Relaxed structures from a DFT study of Ti on Si's site in GeSi3 (P-4m2)

They can include metastable forms and reference structures, such as a clean host or a free molecule. Learned potentials proposed many of the starting structures, and made any amorphous part.

A periodic cell (Ge12Si35Ti, charge -1, atomic moments summing to 0.7 μB), relaxed in r2SCAN:
48
Lattice="-3.8855 -7.7711 -5.4926 3.8855 -7.7711 5.4926 -7.7711 3.8855 5.4926" pbc="T T T"
Si -1.944 -9.68 -2.743
Si -5.907 -5.826 -2.664
Si -1.953 -11.629 -1.439
Si -5.851 -7.771 -1.359
Si -1.894 -7.781 -1.354
Si -5.858 -3.877 -1.36
Si -1.896 -3.864 -1.355
Ge -3.87 -11.658 0.007
Ge -7.782 -7.783 0.049
Ge -3.87 -7.77 0.011
Ge -7.791 -3.864 0.037
Ge -3.869 -3.869 0.004
Ge 0.025 -7.796 0.055
Ge 0.026 -3.871 0.054
Ti 0.045 -13.626 1.406
Si -0.003 -9.767 1.405
Si -3.881 -9.715 1.406
Si -7.769 -5.818 1.418
Si -3.862 -5.812 1.393
Si 0.014 -5.836 1.42
Si -7.745 -1.932 1.44
Si -3.857 -1.942 1.419
Si 0.015 -1.905 1.408
Si -5.822 -9.719 2.748
Si -5.797 -5.807 2.729
Si -1.941 -9.727 2.761
Si -1.932 -5.83 2.762
Si 1.938 -5.839 2.768
Si -5.795 -1.935 2.761
Si -1.919 -1.924 2.766
Si -9.581 -1.932 2.87
Si 1.93 -7.82 4.048
Si -5.812 -11.688 4.05
Si -1.937 -7.782 4.099
Si -5.817 -7.748 4.051
Si -5.823 -3.884 4.099
Si -1.93 -3.879 4.095
Si -5.82 0.006 4.103
Ge -7.778 -7.731 5.41
Ge -3.892 -7.785 5.497
Ge 0.021 -7.787 5.493
Ge -3.878 -3.889 5.504
Si -3.893 -5.842 6.889
Si 0.008 -5.845 6.886
Si -3.897 -1.959 6.919
Si -5.838 -5.871 8.22
Si -1.929 -5.849 8.209
Ge -3.893 -3.959 10.884

A periodic cell (Ge24Si71Ti, charge -1, atomic moments summing to 0.7 μB), relaxed in r2SCAN:
96
Lattice="7.7711 0 -10.9852 3.8855 11.6566 -5.4926 7.7711 3.8855 10.9852" pbc="T T T"
Si 9.73 9.713 -13.738
Si 9.714 7.775 -12.395
Si 9.69 11.646 -12.382
Si 13.62 11.641 -12.387
Ge 7.777 7.802 -10.988
Ge 11.654 7.768 -10.989
Ge 7.763 11.649 -10.971
Ge 11.656 11.659 -11.003
Ti 7.775 1.942 -9.558
Si 11.637 5.821 -9.588
Si 7.765 5.862 -9.603
Si 7.768 9.718 -9.578
Si 11.657 9.714 -9.593
Si 15.532 13.585 -9.599
Si 9.849 1.942 -8.173
Si 5.831 5.827 -8.243
Si 9.699 5.83 -8.245
Si 5.838 9.702 -8.242
Si 9.717 9.715 -8.24
Si 13.599 9.711 -8.242
Si 5.806 3.89 -6.891
Si 9.739 3.893 -6.889
Si 5.825 7.762 -6.9
Si 9.712 7.767 -6.903
Si 13.595 7.769 -6.896
Si 5.832 11.636 -6.907
Si 9.712 11.658 -6.902
Si 13.604 11.654 -6.902
Ge 3.878 3.888 -5.478
Ge 7.772 3.878 -5.51
Ge 11.666 3.903 -5.475
Ge 3.889 7.735 -5.495
Ge 7.769 7.768 -5.496
Ge 11.652 7.771 -5.492
Ge 7.773 11.661 -5.494
Ge 11.657 11.662 -5.504
Ge 15.546 11.653 -5.492
Si 3.879 1.939 -4.089
Si 7.768 1.938 -4.1
Si 3.886 5.817 -4.086
Si 7.775 5.817 -4.098
Si 11.675 5.836 -4.072
Si 3.891 9.674 -4.117
Si 7.77 9.711 -4.097
Si 11.648 9.721 -4.104
Si 15.542 9.709 -4.085
Si 11.699 13.597 -4.094
Si 15.562 13.597 -4.094
Si 5.826 1.943 -2.752
Si 9.709 1.942 -2.751
Si 5.826 9.71 -2.758
Si 13.582 9.725 -2.759
Si 9.771 13.599 -2.751
Si 1.944 1.943 -2.735
Si 1.955 5.835 -2.749
Si 5.833 5.827 -2.747
Si 9.717 5.83 -2.746
Si 13.609 5.837 -2.727
Si 9.71 9.713 -2.75
Si 13.628 13.601 -2.747
Si 1.948 3.902 -1.413
Si 5.826 3.882 -1.406
Si 9.717 3.884 -1.406
Si 13.593 3.865 -1.418
Si 5.826 7.772 -1.412
Si 9.713 7.77 -1.403
Si 13.597 7.795 -1.412
Si 9.72 11.653 -1.406
Si 13.603 11.658 -1.405
Ge 3.887 3.877 0.001
Ge 7.77 3.883 -0.005
Ge 11.658 3.889 0.001
Ge 7.765 7.767 -0.001
Ge 11.655 7.762 0.002
Ge 15.542 7.844 -0.047
Ge 7.777 11.629 0.006
Ge 11.66 11.653 0.003
Si 3.953 1.938 1.417
Si 7.728 5.821 1.399
Si 11.589 5.822 1.418
Si 7.782 9.696 1.415
Si 11.659 9.704 1.401
Si 11.655 13.594 1.406
Si 5.799 5.827 2.747
Si 9.654 5.827 2.741
Si 9.695 13.59 2.733
Si 13.466 5.825 2.807
Si 9.721 9.704 2.754
Si 5.831 3.883 4.089
Si 9.714 3.885 4.087
Si 9.712 7.762 4.093
Si 9.716 11.65 4.086
Ge 11.655 15.469 5.44
Ge 7.773 3.883 5.495
Ge 7.769 7.768 5.496
Si 7.774 5.824 6.902

A periodic cell (Ge12Si35Ti, charge -1, atomic moments summing to 1.9 μB), relaxed in r2SCAN:
48
Lattice="-3.8855 -7.7711 -5.4926 3.8855 -7.7711 5.4926 -7.7711 3.8855 5.4926" pbc="T T T"
Si -5.896 -5.836 -2.69
Si -1.952 -11.627 -1.428
Si -5.857 -7.763 -1.364
Si -1.893 -7.759 -1.358
Si -5.859 -3.895 -1.374
Si -1.902 -3.867 -1.352
Ge -3.873 -11.661 0.011
Ge -3.873 -7.765 0
Ge 0.025 -7.786 0.046
Ge -7.776 -3.854 0.043
Ge -3.876 -3.868 -0.001
Ge 0.024 -3.86 0.044
Ge -7.775 -7.789 0.053
Ti 0.046 -13.661 1.378
Si -0.007 -9.753 1.417
Si -3.877 -9.71 1.399
Si -7.764 -5.818 1.417
Si -3.863 -5.814 1.39
Si 0.009 -5.828 1.42
Si -3.845 -1.943 1.421
Si 0.023 -1.914 1.441
Si -7.731 -1.929 1.462
Si 1.926 -9.759 2.736
Si -5.817 -9.714 2.741
Si -5.796 -5.803 2.726
Si -1.946 -9.73 2.764
Si -9.697 -5.783 2.761
Si -1.935 -5.831 2.76
Si 1.932 -5.83 2.77
Si -9.588 -1.92 2.849
Si -5.777 -1.936 2.758
Si -1.918 -1.927 2.776
Si -5.794 -11.677 4.055
Si -1.941 -7.783 4.1
Si 1.902 -7.81 4.053
Si -5.812 -7.748 4.056
Si -5.818 -3.884 4.101
Si -1.929 -3.883 4.099
Si -5.814 0.004 4.109
Ge -7.769 -7.707 5.399
Ge -3.889 -7.789 5.502
Ge 0.002 -7.779 5.506
Ge -3.876 -3.889 5.508
Si -3.907 -5.843 6.896
Si -0.008 -5.837 6.91
Si -3.901 -1.959 6.929
Si -1.95 -5.855 8.211
Ge -3.895 -4.041 10.831

A periodic cell (Ge12Si35Ti, charge +2), relaxed in HSE06:
48
Lattice="-3.8855 -7.7711 -5.4926 3.8855 -7.7711 5.4926 -7.7711 3.8855 5.4926" pbc="T T T"
Si -5.817 -5.927 -2.813
Si -1.947 -11.668 -1.411
Si -5.839 -7.805 -1.401
Si -1.957 -7.78 -1.418
Si -5.889 -3.919 -1.37
Si -1.886 -3.893 -1.387
Ge -3.888 -7.789 -0.017
Ge -7.82 -3.906 0.043
Ge -3.877 -3.9 0.005
Si -3.872 -9.737 1.363
Si 0.019 -9.689 1.376
Si -7.76 -5.866 1.395
Si -3.884 -5.859 1.378
Si -0.008 -5.845 1.419
Si -7.771 -1.932 1.404
Si -3.892 -1.944 1.388
Si -0.004 -1.909 1.472
Ti -0.045 -12.098 2.43
Si -5.813 -9.705 2.702
Si -1.946 -9.744 2.737
Si -1.955 -5.857 2.737
Si -5.821 -5.832 2.724
Si -9.751 -2.008 2.668
Si -5.832 -1.964 2.74
Si -9.681 -5.836 2.751
Si -1.97 -1.978 2.756
Si -5.802 -7.777 4.049
Si -5.814 -11.621 4.063
Si -1.935 -7.796 4.085
Si 1.894 -7.735 4.105
Si -5.802 -3.907 4.069
Si -1.943 -3.926 4.083
Si -5.806 -0.007 4.065
Ge -7.743 -7.928 5.42
Ge -7.768 -3.854 5.426
Ge -3.885 -7.795 5.474
Ge -0.027 -7.77 5.513
Ge -3.879 -3.896 5.485
Ge 0.001 -3.903 5.473
Ge -7.712 0.01 5.504
Ge -3.885 -0.023 5.491
Si -3.878 -5.845 6.862
Si -0.016 -5.809 6.902
Si -3.881 -1.961 6.874
Si -5.792 -5.842 8.241
Si -1.969 -5.835 8.239
Si -5.816 -1.937 8.218
Ge -3.889 -3.971 10.907

A periodic cell (Ge12Si35Ti, charge +1, net moment 1 μB), relaxed in HSE06:
48
Lattice="-3.8855 -7.7711 -5.4926 3.8855 -7.7711 5.4926 -7.7711 3.8855 5.4926" pbc="T T T"
Si -5.765 -5.873 -2.829
Si -2.033 -5.858 -2.84
Si -1.963 -7.766 -1.451
Si -1.936 -11.697 -1.419
Si -5.823 -7.773 -1.43
Si -1.872 -3.906 -1.36
Si -5.918 -3.913 -1.348
Ge -3.882 -7.788 -0.025
Ge -7.856 -3.9 0.05
Ge -3.888 -3.9 0.023
Si -3.878 -9.738 1.361
Si 0.012 -9.709 1.361
Si -7.765 -5.871 1.393
Si -3.89 -5.864 1.39
Si -0.004 -5.86 1.406
Si -7.8 -1.931 1.417
Si -3.89 -1.944 1.393
Si 0.009 -1.866 1.414
Ti -0.029 -11.967 2.52
Si -5.817 -9.732 2.707
Si -1.952 -9.737 2.745
Si -5.833 -5.861 2.739
Si -1.95 -5.856 2.736
Si -9.693 -5.848 2.746
Si -5.841 -1.965 2.733
Si -1.944 -1.955 2.734
Si -5.845 -11.659 4.057
Si -5.836 -7.812 4.072
Si -1.926 -7.794 4.092
Si 1.931 -7.774 4.093
Si -5.802 -3.915 4.063
Si -1.933 -3.907 4.066
Si -5.81 -0.017 4.065
Ge -7.779 -3.872 5.412
Ge -7.777 -11.582 5.468
Ge -7.77 -8.041 5.472
Ge -3.89 -7.8 5.47
Ge 0.004 -7.774 5.502
Ge -3.873 -3.908 5.476
Ge 0.008 -3.911 5.468
Ge -7.708 0.017 5.527
Ge -3.869 -0.025 5.473
Si -3.871 -5.857 6.863
Si 0.016 -5.822 6.896
Si -3.881 -1.966 6.863
Si -5.797 -5.853 8.239
Si -1.94 -5.847 8.221
Si -5.82 -1.972 8.212

A periodic cell (Ge12Si35Ti), relaxed in HSE06:
48
Lattice="-3.8855 -7.7711 -5.4926 3.8855 -7.7711 5.4926 -7.7711 3.8855 5.4926" pbc="T T T"
Si -1.961 -9.711 -2.758
Si -5.961 -5.847 -2.668
Si -1.982 -11.662 -1.442
Si -5.871 -7.802 -1.375
Si -1.942 -7.8 -1.385
Si -5.867 -3.889 -1.377
Si -1.944 -3.886 -1.385
Ge -3.901 -7.782 -0.001
Ge -0.009 -7.799 0.016
Ge -7.8 -3.889 0.021
Ge -3.898 -3.894 -0.004
Ge -0.01 -3.899 0.016
Ti -0.036 -13.635 1.373
Si -0.034 -9.758 1.398
Si -3.907 -9.727 1.391
Si -0.014 -5.851 1.396
Si -7.787 -5.845 1.397
Si -3.886 -5.834 1.386
Si -7.758 -1.95 1.411
Si -3.891 -1.962 1.401
Si -0.016 -1.946 1.406
Si 1.908 -9.763 2.715
Si -5.851 -9.734 2.734
Si -1.973 -9.739 2.748
Si 1.916 -5.86 2.747
Si -5.826 -5.829 2.721
Si -1.952 -5.845 2.746
Si -9.632 -1.953 2.811
Si -5.823 -1.956 2.752
Si -1.958 -1.952 2.751
Si -5.815 -7.774 4.046
Si 1.897 -7.828 4.049
Si -5.821 -11.692 4.05
Si -1.957 -7.793 4.083
Si -5.847 -3.905 4.083
Si -1.954 -3.901 4.085
Si -5.848 -0.014 4.088
Ge -7.782 -7.719 5.39
Ge -3.9 -7.795 5.487
Ge -0.013 -7.802 5.489
Ge -3.904 -3.905 5.486
Ge -0.013 -3.901 5.492
Ge -3.922 -0.033 5.517
Si -3.921 -5.852 6.872
Si -0.046 -5.856 6.875
Si -3.919 -1.977 6.897
Si -1.977 -5.86 8.212
Ge -3.905 -3.997 10.873

A periodic cell (Ge12Si35Ti, charge -1, net moment 1 μB), relaxed in HSE06:
48
Lattice="-3.8855 -7.7711 -5.4926 3.8855 -7.7711 5.4926 -7.7711 3.8855 5.4926" pbc="T T T"
Si -5.919 -5.828 -2.653
Si -1.951 -11.625 -1.443
Si -5.855 -7.772 -1.356
Si -5.863 -3.883 -1.353
Si -1.892 -7.776 -1.346
Si -1.891 -3.865 -1.346
Ge -3.864 -11.661 0.01
Ge -3.875 -7.77 0.011
Ge -7.789 -3.857 0.048
Ge -3.871 -3.866 0.003
Ge 0.026 -7.801 0.06
Ge 0.029 -3.859 0.061
Ti 0.029 -13.622 1.403
Si -0.007 -9.772 1.403
Si -3.88 -9.716 1.406
Si -7.763 -5.826 1.409
Si -3.854 -5.81 1.387
Si 0.014 -5.833 1.411
Si -7.748 -1.925 1.45
Si -3.856 -1.942 1.42
Si 0.022 -1.893 1.408
Si -5.823 -9.718 2.749
Si -9.707 -5.789 2.75
Si -5.791 -5.809 2.721
Si -1.944 -9.733 2.767
Si -1.928 -5.826 2.763
Si 1.931 -5.843 2.771
Si -5.794 -1.937 2.763
Si -1.918 -1.922 2.765
Si -9.591 -1.93 2.875
Si 1.926 -7.83 4.045
Si -5.809 -7.744 4.049
Si -5.802 -11.689 4.053
Si -1.933 -7.781 4.098
Si -5.826 -3.89 4.098
Si -1.924 -3.876 4.098
Si -5.821 0.006 4.103
Ge -7.772 -7.723 5.391
Ge -3.888 -7.784 5.496
Ge 0.021 -7.787 5.495
Ge -3.879 -3.887 5.498
Ge -3.897 -0.026 5.54
Si -3.895 -5.84 6.884
Si 0.002 -5.847 6.889
Si -3.901 -1.965 6.924
Si -5.841 -5.878 8.216
Si -1.936 -5.847 8.207
Ge -3.891 -3.962 10.866

A periodic cell (Ge12Si35Ti, charge -2, net moment 2 μB), relaxed in HSE06:
48
Lattice="-3.8855 -7.7711 -5.4926 3.8855 -7.7711 5.4926 -7.7711 3.8855 5.4926" pbc="T T T"
Si -5.73 -5.835 -2.827
Si -2.077 -5.825 -2.838
Si -1.929 -9.748 -2.71
Si -1.943 -7.74 -1.472
Si -1.874 -11.753 -1.399
Si -5.83 -7.738 -1.449
Si -5.945 -3.967 -1.367
Si -1.864 -3.954 -1.373
Ge -3.873 -7.802 -0.043
Ge -7.854 -3.859 0.032
Ge -3.894 -3.93 0.024
Ge -0.006 -12.296 0.114
Ge 0.028 -3.775 0.053
Si -3.857 -9.755 1.346
Si -0.01 -9.68 1.344
Si -3.904 -5.887 1.4
Si -7.784 -5.848 1.391
Si 0.004 -5.812 1.376
Si -3.877 -1.952 1.376
Si -7.835 -1.926 1.449
Si 0.041 -1.733 1.37
Ti -0.019 -11.758 2.593
Si -5.796 -9.766 2.685
Si -1.942 -5.857 2.733
Si -5.838 -1.97 2.719
Si -1.913 -1.92 2.714
Si -1.947 -9.72 2.757
Si 1.935 -9.74 2.753
Si -5.855 -5.915 2.764
Si -5.866 -11.703 4.029
Si -1.915 -3.89 4.043
Si -5.903 -7.887 4.107
Si -1.946 -7.798 4.102
Si 2.003 -7.817 4.072
Si -5.814 -3.929 4.053
Si -5.832 -0.027 4.071
Ge -7.783 -3.853 5.432
Ge -7.741 -11.303 5.476
Ge -3.916 -7.801 5.478
Ge 0.036 -7.785 5.46
Ge -3.867 -3.917 5.464
Ge 0.035 -3.944 5.459
Ge -3.874 -0.019 5.468
Si -3.905 -5.863 6.877
Si 0.045 -5.866 6.9
Si -3.887 -1.971 6.861
Si -1.928 -5.875 8.189
Si -5.839 -2.001 8.207

A periodic cell (Ge12Si35Ti, charge -4), relaxed in HSE06:
48
Lattice="-3.8855 -7.7711 -5.4926 3.8855 -7.7711 5.4926 -7.7711 3.8855 5.4926" pbc="T T T"
Si -5.673 -5.861 -2.853
Si -2.113 -5.819 -2.873
Si -1.952 -9.739 -2.724
Si -5.824 -7.722 -1.454
Si -1.968 -7.724 -1.499
Si -1.864 -11.726 -1.405
Si -5.895 -4.005 -1.36
Si -1.888 -3.922 -1.411
Ge -3.873 -7.817 -0.033
Ge -7.842 -3.85 -0.006
Ge 0.008 -3.851 0.045
Ge 0.037 -15.199 0.066
Ge -3.862 -3.945 0.067
Ge -0.034 -12.3 0.165
Si -0.011 -9.701 1.343
Si 0.025 -1.791 1.331
Si -3.851 -9.765 1.364
Si -3.9 -5.898 1.396
Si -0.009 -5.895 1.369
Si -7.786 -5.839 1.378
Si -7.844 -1.925 1.442
Si -3.87 -1.944 1.381
Ti -0.011 -11.731 2.65
Si -5.798 -9.727 2.706
Si 1.944 -9.702 2.75
Si -1.945 -5.862 2.74
Si 1.917 -5.877 2.73
Si -5.835 -1.943 2.714
Si -1.902 -1.911 2.72
Si -1.933 -9.713 2.776
Si -5.844 -5.907 2.752
Si -5.899 -11.681 4.024
Si -5.812 -3.916 4.033
Si -1.913 -3.878 4.018
Si -5.944 -7.843 4.128
Si -1.949 -7.798 4.103
Si 2.031 -7.798 4.083
Si -5.831 -0.009 4.067
Ge -7.794 -3.919 5.403
Ge -3.925 -7.792 5.478
Ge 0.042 -7.796 5.453
Ge 0.037 -3.951 5.458
Ge -3.859 -3.912 5.453
Ge -3.872 -0.028 5.475
Si 0.068 -5.886 6.902
Si -3.91 -5.839 6.873
Si -3.895 -1.976 6.878
Si -1.924 -5.851 8.184

A periodic cell (Ge12Si35Ti, charge -3, net moment 1 μB), relaxed in HSE06:
48
Lattice="-3.8855 -7.7711 -5.4926 3.8855 -7.7711 5.4926 -7.7711 3.8855 5.4926" pbc="T T T"
Si -2.109 -5.844 -2.877
Si -5.697 -5.818 -2.845
Si -1.944 -9.747 -2.717
Si -5.833 -7.721 -1.454
Si -1.952 -7.732 -1.485
Si -1.872 -11.738 -1.401
Si -5.922 -3.968 -1.351
Si -1.883 -3.94 -1.411
Ge -3.873 -7.809 -0.038
Ge -7.849 -3.851 0.021
Ge -3.882 -3.934 0.048
Ge 0.007 -3.823 0.041
Ge -0.042 -12.293 0.155
Si -0.004 -9.699 1.344
Si -3.861 -9.763 1.359
Si -3.9 -5.885 1.394
Si 0 -5.855 1.37
Si -7.788 -5.846 1.384
Si -7.841 -1.923 1.45
Si -3.872 -1.946 1.378
Si 0.026 -1.783 1.353
Ti -0.004 -11.743 2.637
Si -5.8 -9.748 2.705
Si -5.846 -5.906 2.75
Si -1.942 -5.854 2.733
Si 1.925 -5.882 2.725
Si -5.836 -1.965 2.716
Si -1.909 -1.917 2.72
Si -1.945 -9.729 2.765
Si -5.873 -11.696 4.027
Si -5.805 -3.926 4.049
Si -1.909 -3.881 4.034
Si -5.948 -7.857 4.115
Si -1.95 -7.797 4.099
Si 2.045 -7.807 4.088
Si -5.843 -0.017 4.061
Ge 0.049 -7.792 5.447
Ge -7.785 -3.889 5.42
Ge -7.707 -11.31 5.54
Ge -3.932 -7.801 5.466
Ge -3.854 -3.914 5.462
Ge 0.038 -3.947 5.459
Ge -3.885 -0.028 5.468
Si -3.906 -5.857 6.869
Si 0.06 -5.877 6.896
Si -3.889 -1.973 6.877
Si -1.924 -5.86 8.179
Si -5.818 -5.821 8.241

A periodic cell (Ge12Si35Ti, charge +2), relaxed in DD-RSH-CAM:
48
Lattice="-3.8855 -7.7711 -5.4926 3.8855 -7.7711 5.4926 -7.7711 3.8855 5.4926" pbc="T T T"
Si -5.809 -5.93 -2.823
Si -1.945 -11.669 -1.416
Si -5.839 -7.804 -1.409
Si -1.959 -7.778 -1.426
Si -5.895 -3.927 -1.374
Si -1.882 -3.898 -1.392
Ge -3.889 -7.789 -0.017
Ge -7.826 -3.905 0.045
Ge -3.877 -3.899 0.003
Si -3.872 -9.738 1.368
Si 0.018 -9.694 1.372
Si -7.76 -5.867 1.399
Si -3.884 -5.857 1.383
Si -0.008 -5.845 1.425
Si -7.775 -1.93 1.412
Si -3.891 -1.945 1.394
Si -0.003 -1.896 1.473
Ti -0.046 -12.095 2.435
Si -1.943 -9.751 2.736
Si -5.813 -9.707 2.702
Si -1.955 -5.859 2.738
Si -9.682 -5.837 2.75
Si -5.821 -5.831 2.723
Si -9.763 -2.01 2.659
Si -5.833 -1.964 2.739
Si -1.967 -1.978 2.755
Si -5.801 -7.778 4.043
Si -5.824 -11.62 4.065
Si -1.933 -7.801 4.079
Si 1.904 -7.739 4.105
Si -5.802 -3.907 4.065
Si -1.942 -3.926 4.077
Si -5.807 -0.005 4.06
Ge -7.741 -7.938 5.42
Ge -7.77 -3.853 5.424
Ge -3.884 -7.796 5.473
Ge -0.023 -7.772 5.511
Ge -3.878 -3.897 5.486
Ge 0.003 -3.904 5.472
Ge -7.71 0.014 5.51
Ge -3.884 -0.025 5.49
Si -3.879 -5.846 6.869
Si -0.016 -5.81 6.906
Si -3.882 -1.962 6.881
Si -5.795 -5.846 8.24
Si -1.968 -5.832 8.24
Si -5.815 -1.941 8.221
Ge -3.888 -3.932 10.933

A periodic cell (Ge12Si35Ti, charge +1, net moment 1 μB), relaxed in DD-RSH-CAM:
48
Lattice="-3.8855 -7.7711 -5.4926 3.8855 -7.7711 5.4926 -7.7711 3.8855 5.4926" pbc="T T T"
Si -5.781 -5.893 -2.828
Si -2.004 -5.869 -2.833
Si -1.94 -11.698 -1.431
Si -5.843 -7.781 -1.422
Si -1.948 -7.772 -1.447
Si -1.857 -3.921 -1.363
Si -5.932 -3.93 -1.35
Ge -3.882 -7.787 -0.037
Ge -3.886 -3.891 0.014
Ge -7.853 -3.89 0.068
Si -3.861 -9.74 1.35
Si 0.018 -9.745 1.339
Si -7.777 -5.868 1.406
Si -3.89 -5.861 1.381
Si -0.01 -5.845 1.408
Si -7.779 -1.923 1.442
Si -3.879 -1.936 1.397
Si 0.003 -1.824 1.438
Ti -0.03 -12.003 2.545
Si -1.943 -9.765 2.736
Si -5.796 -9.719 2.696
Si -1.954 -5.858 2.73
Si -5.83 -5.848 2.725
Si -5.821 -1.96 2.739
Si -1.948 -1.961 2.748
Si -9.701 -5.849 2.754
Si -5.838 -11.633 4.062
Si -5.831 -7.797 4.052
Si -1.931 -7.805 4.072
Si 1.916 -7.77 4.083
Si -5.8 -3.914 4.061
Si -1.933 -3.919 4.069
Si -5.81 -0.005 4.066
Ge -7.767 -8.068 5.435
Ge -7.773 -3.868 5.418
Ge -7.785 -11.545 5.46
Ge -3.89 -7.811 5.463
Ge -0.013 -7.768 5.499
Ge -3.874 -3.904 5.481
Ge 0.012 -3.92 5.466
Ge -7.707 0.05 5.53
Ge -3.881 -0.028 5.489
Si -3.876 -5.86 6.862
Si 0.001 -5.821 6.915
Si -3.878 -1.969 6.883
Si -5.799 -5.877 8.232
Si -1.96 -5.836 8.228
Si -5.83 -1.969 8.205

A periodic cell (Ge12Si35Ti), relaxed in DD-RSH-CAM:
48
Lattice="-3.8855 -7.7711 -5.4926 3.8855 -7.7711 5.4926 -7.7711 3.8855 5.4926" pbc="T T T"
Si -1.961 -9.711 -2.758
Si -5.956 -5.847 -2.67
Si -1.982 -11.662 -1.447
Si -5.871 -7.802 -1.38
Si -1.942 -7.799 -1.391
Si -5.867 -3.889 -1.382
Si -1.944 -3.886 -1.39
Ge -3.901 -7.781 -0.002
Ge -0.009 -7.801 0.018
Ge -7.799 -3.888 0.023
Ge -3.897 -3.893 -0.005
Ge -0.01 -3.896 0.018
Ti -0.036 -13.637 1.381
Si -0.037 -9.762 1.406
Si -3.907 -9.726 1.396
Si -0.014 -5.851 1.401
Si -7.787 -5.846 1.402
Si -3.885 -5.834 1.39
Si -3.892 -1.963 1.407
Si -7.759 -1.95 1.418
Si -0.017 -1.942 1.413
Si 1.907 -9.764 2.714
Si -5.852 -9.733 2.733
Si 1.915 -5.861 2.748
Si -5.825 -5.829 2.72
Si -1.951 -5.845 2.747
Si -1.975 -9.739 2.75
Si -9.636 -1.953 2.807
Si -5.824 -1.955 2.753
Si -1.959 -1.951 2.752
Si -5.817 -11.692 4.043
Si -5.813 -7.774 4.04
Si 1.895 -7.829 4.044
Si -1.956 -7.793 4.079
Si -5.848 -3.905 4.079
Si -1.954 -3.9 4.08
Si -5.848 -0.012 4.082
Ge -7.781 -7.724 5.391
Ge -3.899 -7.796 5.488
Ge -0.013 -7.803 5.49
Ge -3.904 -3.905 5.485
Ge -0.012 -3.9 5.493
Ge -3.923 -0.034 5.517
Si -3.922 -5.851 6.876
Si -0.044 -5.856 6.879
Si -3.921 -1.978 6.903
Si -1.977 -5.859 8.209
Ge -3.903 -3.995 10.871

A periodic cell (Ge12Si35Ti, charge -1, net moment 1 μB), relaxed in DD-RSH-CAM:
48
Lattice="-3.8855 -7.7711 -5.4926 3.8855 -7.7711 5.4926 -7.7711 3.8855 5.4926" pbc="T T T"
Si -5.925 -5.824 -2.643
Si -1.956 -11.622 -1.452
Si -5.855 -7.775 -1.359
Si -5.866 -3.878 -1.353
Si -1.887 -7.779 -1.347
Si -1.889 -3.862 -1.349
Ge -3.865 -11.661 0.01
Ge -3.873 -7.77 0.01
Ge -3.871 -3.865 0.002
Ge 0.03 -7.803 0.064
Ge -7.792 -3.855 0.051
Ge 0.03 -3.859 0.063
Ti 0.027 -13.623 1.41
Si -0.01 -9.776 1.409
Si -3.881 -9.715 1.411
Si -7.763 -5.826 1.415
Si -3.852 -5.81 1.39
Si 0.014 -5.834 1.416
Si -3.854 -1.943 1.426
Si 0.022 -1.89 1.411
Si -7.748 -1.924 1.46
Si -5.824 -9.717 2.749
Si -9.708 -5.787 2.749
Si -5.789 -5.808 2.72
Si -1.946 -9.732 2.768
Si -1.928 -5.827 2.763
Si 1.93 -5.843 2.772
Si -5.792 -1.938 2.764
Si -1.916 -1.923 2.764
Si -9.59 -1.931 2.884
Si -5.796 -11.692 4.041
Si 1.924 -7.832 4.036
Si -5.807 -7.743 4.042
Si -1.933 -7.781 4.094
Si -5.826 -3.89 4.093
Si -1.925 -3.876 4.093
Si -5.822 0.007 4.097
Ge -7.774 -7.721 5.382
Ge -3.888 -7.786 5.498
Ge 0.023 -7.789 5.495
Ge -3.88 -3.887 5.498
Ge -3.898 -0.026 5.54
Si -3.897 -5.841 6.887
Si 0.003 -5.848 6.894
Si -3.902 -1.966 6.929
Si -5.843 -5.879 8.214
Si -1.936 -5.85 8.203
Ge -3.887 -3.965 10.854

A periodic cell (Ge12Si35Ti, charge -2, net moment 2 μB), relaxed in DD-RSH-CAM:
48
Lattice="-3.8855 -7.7711 -5.4926 3.8855 -7.7711 5.4926 -7.7711 3.8855 5.4926" pbc="T T T"
Si -5.719 -5.842 -2.838
Si -2.089 -5.829 -2.849
Si -1.93 -9.748 -2.709
Si -5.83 -7.738 -1.455
Si -1.944 -7.737 -1.481
Si -1.867 -11.749 -1.401
Si -5.949 -3.974 -1.373
Si -1.864 -3.959 -1.377
Ge -3.873 -7.802 -0.043
Ge -7.858 -3.857 0.033
Ge -3.896 -3.929 0.024
Ge -0.006 -12.3 0.117
Ge 0.03 -3.773 0.055
Si -3.856 -9.757 1.349
Si -0.011 -9.681 1.339
Si -3.903 -5.887 1.406
Si -7.785 -5.848 1.396
Si 0.006 -5.812 1.382
Si -3.877 -1.951 1.382
Si 0.042 -1.728 1.374
Si -7.838 -1.924 1.454
Ti -0.02 -11.753 2.601
Si -5.794 -9.765 2.688
Si -1.941 -5.86 2.735
Si -5.84 -1.97 2.718
Si -1.912 -1.92 2.714
Si -1.945 -9.722 2.758
Si 1.93 -9.741 2.757
Si -5.855 -5.915 2.764
Si -5.87 -11.704 4.025
Si -5.812 -3.93 4.047
Si -1.914 -3.891 4.038
Si -5.909 -7.885 4.104
Si -1.946 -7.8 4.099
Si 2.01 -7.817 4.071
Si -5.832 -0.028 4.065
Ge -7.783 -3.849 5.427
Ge -7.737 -11.294 5.487
Ge -3.919 -7.8 5.476
Ge 0.04 -7.785 5.46
Ge -3.866 -3.917 5.465
Ge 0.037 -3.945 5.457
Ge -3.874 -0.021 5.469
Si -3.909 -5.863 6.883
Si 0.046 -5.866 6.905
Si -3.886 -1.972 6.868
Si -1.929 -5.875 8.188
Si -5.837 -2 8.211
